Relaxed structures: I41/amd TbPO4(100) on F-43m ScPtSb(110)

2 cells of TbPO4(100) on 3 of ScPtSb(110), with [001] along [001]; the film is strained by +4.9% and −2.3% in the plane and −1.2% along its normal. The learned potential PET-MAD placed the film on the substrate, for up to three pairs of terminations. DFT then relaxed up to 6 Å on each side of the interface, with the rest of the substrate held and the rest of the film rigid, and the same atoms of each slab alone.

The interface (96 O, 24 P, 30 Pt, 30 Sb, 30 Sc and 24 Tb atoms), relaxed in r2SCAN+rVV10:
234
Lattice="0 6.3384 0 -13.4459 0 0 0 0 56" pbc="T T F"
Sb -11.202 6.236 7.225
Sb -6.72 6.236 7.225
Sb -2.238 6.236 7.225
Sc -11.202 3.084 7.505
Sc -6.72 3.084 7.505
Sc -2.238 3.084 7.505
Pt -13.444 1.497 7.588
Pt -8.963 1.497 7.588
Pt -4.481 1.497 7.588
Sc -8.963 6.318 9.638
Sc -4.481 6.318 9.638
Sc 0.001 6.318 9.638
Sb -8.964 3.183 9.657
Sb -4.482 3.183 9.657
Sb 0 3.183 9.657
Pt -11.208 4.739 9.654
Pt -6.726 4.739 9.654
Pt -2.244 4.739 9.654
Sb -11.205 0 11.889
Sb -6.723 0 11.889
Sb -2.241 0 11.889
Pt -8.964 1.585 11.889
Pt -4.482 1.585 11.889
Pt 0 1.585 11.889
Sc -11.205 3.169 11.889
Sc -6.723 3.169 11.889
Sc -2.241 3.169 11.889
Sc -8.964 0 14.13
Sc -4.482 0 14.13
Sc 0 0 14.13
Sb -8.964 3.169 14.13
Sb -4.482 3.169 14.13
Sb 0 3.169 14.13
Pt -11.205 4.754 14.13
Pt -6.723 4.754 14.13
Pt -2.241 4.754 14.13
Sb -11.205 0 16.371
Sb -6.723 0 16.371
Sb -2.241 0 16.371
Pt -8.964 1.585 16.371
Pt -4.482 1.585 16.371
Pt 0 1.585 16.371
Sc -11.205 3.169 16.371
Sc -6.723 3.169 16.371
Sc -2.241 3.169 16.371
Sc -8.964 0 18.612
Sc -4.482 0 18.612
Sc 0 0 18.612
Sb -8.964 3.169 18.612
Sb -4.482 3.169 18.612
Sb 0 3.169 18.612
Pt -11.205 4.754 18.612
Pt -6.723 4.754 18.612
Pt -2.241 4.754 18.612
Sb -11.205 0 20.853
Sb -6.723 0 20.853
Sb -2.241 0 20.853
Pt -8.964 1.585 20.853
Pt -4.482 1.585 20.853
Pt 0 1.585 20.853
Sc -11.205 3.169 20.853
Sc -6.723 3.169 20.853
Sc -2.241 3.169 20.853
Sc -8.96 0.006 23.112
Sb -13.439 3.182 23.071
Sb -8.96 3.158 23.111
Sb -4.495 3.169 23.086
Pt -11.191 4.764 23.086
Pt -6.734 4.755 23.1
Pt -2.248 4.758 23.068
Sc -13.435 6.33 23.075
Sc -4.498 6.329 23.084
Sb -11.178 0.034 25.334
Sb -2.244 0.035 25.28
Pt -13.443 1.544 25.251
Pt -4.495 1.543 25.293
Sc -2.244 3.143 25.273
Sc -11.207 3.159 25.313
Sb -6.751 0.005 25.36
Pt -8.957 1.554 25.377
Sc -6.719 3.147 25.355
Pt -11.201 4.665 27.327
Pt -2.239 4.666 27.275
Pt -6.729 4.626 27.409
Sc -4.465 6.221 27.497
Sc -0.011 6.23 27.465
Sb -13.442 3.074 27.605
Sb -4.46 3.086 27.624
Sb -9.006 3.1 27.703
Sc -8.973 6.334 27.779
O -7.487 0.04 29.422
O -10.42 0.18 29.443
O -3.922 0.118 29.484
O -0.393 6.281 29.487
O -6.063 1.837 30.603
Tb -3.865 2.341 30.648
Tb -10.552 2.433 30.586
Tb -7.213 4.027 30.583
Tb -0.477 4.038 30.638
O -11.741 4.622 30.644
P -7.277 0.886 30.695
P -0.46 0.884 30.709
O -1.665 1.845 30.657
O -2.654 4.57 30.686
P -3.859 5.526 30.714
P -10.54 5.592 30.682
O -12.719 1.858 30.789
O -5.041 4.545 30.757
O -9.368 4.594 30.766
O -8.418 1.889 30.926
O -10.605 0.265 31.839
O -7.141 6.165 31.808
O -3.836 0.222 31.86
O -0.509 6.199 31.862
O -10.57 3.027 32.833
O -3.829 3.022 32.843
O -7.161 3.449 32.839
O -0.482 3.428 32.84
Tb -10.552 0.862 34.042
O -12.727 1.47 34.048
O -8.374 1.463 34.015
O -5.997 1.472 34.034
O -1.661 1.456 34.038
P -0.476 2.449 34.037
P -7.19 2.459 34.025
P -10.551 4.007 34.027
P -3.825 4.008 34.034
O -11.746 4.989 34.042
O -9.365 5.004 34.018
O -5.017 4.991 34.05
O -2.639 5 34.031
Tb -7.188 5.603 34.037
Tb -3.831 0.851 34.064
Tb -0.467 5.605 34.059
O -10.527 3.04 35.238
O -3.804 3.04 35.238
O -7.215 3.423 35.237
O -0.492 3.423 35.237
O -10.58 0.253 36.247
O -3.857 0.253 36.247
O -7.163 6.209 36.248
O -0.44 6.209 36.248
P -7.19 0.85 37.443
P -0.467 0.85 37.443
O -8.394 1.824 37.443
O -1.671 1.824 37.443
O -12.736 1.852 37.443
O -6.013 1.852 37.443
Tb -10.556 2.442 37.444
Tb -3.833 2.442 37.444
Tb -7.187 4.02 37.444
Tb -0.464 4.02 37.444
O -11.729 4.61 37.443
O -9.349 4.639 37.443
O -5.006 4.61 37.443
O -2.626 4.639 37.443
P -10.552 5.613 37.443
P -3.829 5.613 37.443
O -10.576 0.254 38.638
O -3.854 0.254 38.638
O -7.166 6.21 38.639
O -0.443 6.21 38.639
O -10.525 3.039 39.649
O -3.802 3.039 39.649
O -7.218 3.422 39.648
O -0.495 3.422 39.648
Tb -10.548 0.85 40.845
Tb -3.826 0.85 40.845
O -8.367 1.441 40.844
O -1.645 1.441 40.844
O -12.71 1.47 40.844
O -5.988 1.47 40.844
P -7.191 2.444 40.844
P -0.468 2.444 40.844
P -10.551 4.019 40.844
P -3.828 4.019 40.844
O -11.755 4.993 40.844
O -9.375 5.021 40.843
O -5.032 4.993 40.844
O -2.652 5.021 40.843
Tb -7.195 5.612 40.845
Tb -0.472 5.612 40.845
O -10.527 3.04 42.04
O -3.804 3.04 42.04
O -7.215 3.423 42.039
O -0.492 3.423 42.039
O -10.58 0.253 43.049
O -3.857 0.253 43.049
O -7.163 6.209 43.05
O -0.44 6.209 43.05
O -8.385 1.814 44.238
O -1.662 1.814 44.238
Tb -10.552 2.465 44.247
Tb -3.829 2.465 44.247
Tb -7.192 3.998 44.245
Tb -0.469 3.998 44.245
O -9.359 4.646 44.238
O -2.636 4.646 44.238
P -7.186 0.838 44.251
P -0.463 0.838 44.251
O -12.722 1.831 44.251
O -5.999 1.831 44.251
O -11.745 4.632 44.252
O -5.022 4.632 44.252
P -10.558 5.624 44.251
P -3.835 5.624 44.251
O -10.553 0.276 45.442
O -3.831 0.276 45.442
O -7.189 6.186 45.442
O -0.467 6.186 45.442
O -10.545 3.128 46.413
O -3.822 3.128 46.413
O -7.196 3.332 46.413
O -0.473 3.332 46.413
Tb -10.55 0.986 47.581
Tb -3.828 0.986 47.581
Tb -7.189 5.471 47.58
Tb -0.466 5.471 47.58
O -12.736 1.383 47.702
O -8.364 1.381 47.709
O -6.013 1.383 47.702
O -1.641 1.381 47.709
P -7.19 2.413 47.696
P -0.467 2.413 47.696
P -10.55 4.046 47.696
P -3.827 4.046 47.696
O -11.726 5.078 47.705
O -9.375 5.08 47.709
O -5.003 5.078 47.705
O -2.652 5.08 47.709
O -10.552 3.024 48.803
O -3.829 3.024 48.803
O -7.188 3.434 48.803
O -0.465 3.434 48.803

The strained slab of I41/amd TbPO4(100) alone (96 O, 24 P and 24 Tb atoms), relaxed in r2SCAN+rVV10:
144
Lattice="0 6.3384 0 -13.4459 0 0 0 0 33.6" pbc="T T F"
O -10.555 0.315 7.124
O -3.832 0.315 7.124
O -7.194 6.227 7.124
O -0.471 6.227 7.124
P -7.193 0.91 8.232
P -0.47 0.911 8.232
O -12.744 1.946 8.217
O -8.367 1.943 8.221
O -6.021 1.946 8.217
O -1.644 1.943 8.221
O -11.728 4.596 8.217
O -9.382 4.599 8.222
O -5.005 4.596 8.217
O -2.66 4.599 8.222
P -10.556 5.632 8.232
P -3.833 5.632 8.232
Tb -10.555 2.363 8.346
Tb -3.833 2.363 8.346
Tb -7.194 4.18 8.346
Tb -0.471 4.18 8.346
O -7.189 0.005 9.518
O -0.466 0.004 9.518
O -10.561 0.199 9.519
O -3.838 0.2 9.519
O -10.553 3.058 10.497
O -3.83 3.058 10.497
O -7.198 3.485 10.496
O -0.475 3.485 10.496
Tb -10.558 0.867 11.697
Tb -3.835 0.867 11.697
O -12.723 1.525 11.7
O -8.388 1.509 11.688
O -6.001 1.525 11.7
O -1.665 1.509 11.688
P -7.201 2.499 11.693
P -0.478 2.499 11.693
P -10.551 4.044 11.693
P -3.828 4.044 11.693
O -11.751 5.018 11.699
O -9.364 5.034 11.688
O -5.028 5.018 11.699
O -2.641 5.034 11.688
Tb -7.194 5.676 11.697
Tb -0.471 5.676 11.697
O -10.532 3.081 12.894
O -3.809 3.081 12.894
O -7.22 3.463 12.894
O -0.497 3.463 12.894
O -10.584 0.293 13.904
O -3.862 0.293 13.904
O -7.168 6.249 13.904
O -0.445 6.249 13.904
P -7.195 0.89 15.099
P -0.472 0.89 15.099
O -12.741 1.893 15.099
O -8.399 1.864 15.099
O -6.018 1.893 15.099
O -1.676 1.864 15.099
Tb -10.561 2.483 15.1
Tb -3.838 2.483 15.1
Tb -7.192 4.06 15.1
Tb -0.469 4.06 15.1
O -11.734 4.651 15.1
O -9.354 4.679 15.1
O -5.011 4.651 15.1
O -2.631 4.679 15.1
P -10.557 5.654 15.1
P -3.834 5.654 15.1
O -10.581 0.294 16.295
O -3.858 0.294 16.295
O -7.17 6.25 16.295
O -0.447 6.25 16.295
O -10.529 3.08 17.305
O -3.807 3.08 17.305
O -7.223 3.462 17.305
O -0.5 3.462 17.305
Tb -10.553 0.891 18.501
Tb -3.83 0.891 18.501
O -12.715 1.51 18.5
O -8.372 1.481 18.501
O -5.992 1.51 18.5
O -1.649 1.481 18.501
P -7.196 2.484 18.501
P -0.473 2.484 18.501
P -10.556 4.059 18.5
P -3.833 4.059 18.5
O -11.76 5.033 18.5
O -5.037 5.033 18.5
O -9.38 5.062 18.5
O -2.657 5.062 18.5
Tb -7.2 5.652 18.501
Tb -0.477 5.652 18.501
O -10.532 3.081 19.696
O -3.809 3.081 19.696
O -7.22 3.463 19.696
O -0.497 3.463 19.696
O -10.584 0.293 20.706
O -3.862 0.293 20.706
O -7.168 6.249 20.706
O -0.445 6.249 20.706
P -7.19 0.878 21.907
P -0.467 0.878 21.907
O -12.726 1.872 21.908
O -8.39 1.855 21.894
O -6.004 1.872 21.908
O -1.667 1.855 21.894
Tb -10.557 2.505 21.903
Tb -3.834 2.505 21.903
Tb -7.197 4.038 21.902
Tb -0.474 4.038 21.902
O -11.75 4.672 21.908
O -9.364 4.686 21.895
O -5.027 4.672 21.908
O -2.641 4.686 21.895
P -10.562 5.664 21.907
P -3.84 5.664 21.907
O -10.558 0.316 23.098
O -3.835 0.316 23.098
O -7.194 6.226 23.099
O -0.471 6.226 23.099
O -10.55 3.168 24.069
O -3.827 3.168 24.069
O -7.2 3.372 24.069
O -0.478 3.372 24.069
Tb -10.555 1.026 25.238
Tb -3.832 1.026 25.238
Tb -7.194 5.511 25.236
Tb -0.471 5.511 25.236
O -12.741 1.423 25.359
O -8.369 1.421 25.366
O -6.018 1.423 25.359
O -1.646 1.421 25.366
P -7.195 2.454 25.352
P -0.472 2.454 25.352
P -10.555 4.087 25.353
P -3.832 4.087 25.353
O -11.73 5.118 25.362
O -9.38 5.12 25.365
O -5.007 5.118 25.362
O -2.657 5.12 25.365
O -10.556 3.065 26.459
O -3.833 3.065 26.459
O -7.193 3.475 26.459
O -0.47 3.475 26.459
